Relaxed crystal structures

AlN (P63mc), relaxed in r2SCAN+rVV10:
{"group": "P6_3mc", "cell": {"a": 3.104, "c": 4.973}, "sites": [["Al", "2b", "1/3", "2/3", 0], ["N", "2b", "1/3", "2/3", 0.3816]]}

AlN (F-43m), relaxed in r2SCAN+rVV10:
{"group": "F-43m", "cell": {"a": 4.365}, "sites": [["Al", "4a", 0, 0, 0], ["N", "4c", 0.25, 0.25, 0.25]]}

BeAl2SiN4 (I-4), relaxed in r2SCAN+rVV10:
{"group": "I-4", "cell": {"a": 4.22, "c": 8.377}, "sites": [["Al", "2a", 0, 0, 0], ["Si", "2b", 0, 0, 0.5], ["Al", "2c", 0, 0.5, 0.25], ["Be", "2d", 0, 0.5, 0.75], ["N", "8g", 0.2715, 0.2547, 0.1235]]}

Al2CO (I-42d), relaxed in r2SCAN+rVV10:
{"group": "I-42d", "cell": {"a": 4.406, "c": 9.172}, "sites": [["C", "4a", 0, 0, 0], ["O", "4b", 0, 0, 0.5], ["Al", "8d", 0.2397, 0.25, 0.125]]}

AlN (P63mc), relaxed in r2SCAN+rVV10:
{"group": "P6_3mc", "cell": {"a": 3.094, "c": 10.023}, "sites": [["Al", "2a", 0, 0, 0], ["N", "2a", 0, 0, 0.1895], ["Al", "2b", "1/3", "2/3", 0.2511], ["N", "2b", "1/3", "2/3", 0.4395]]}

AlN (Fm-3m), relaxed in r2SCAN+rVV10:
{"group": "Fm-3m", "cell": {"a": 4.034}, "sites": [["Al", "4a", 0, 0, 0], ["N", "4b", 0.5, 0.5, 0.5]]}
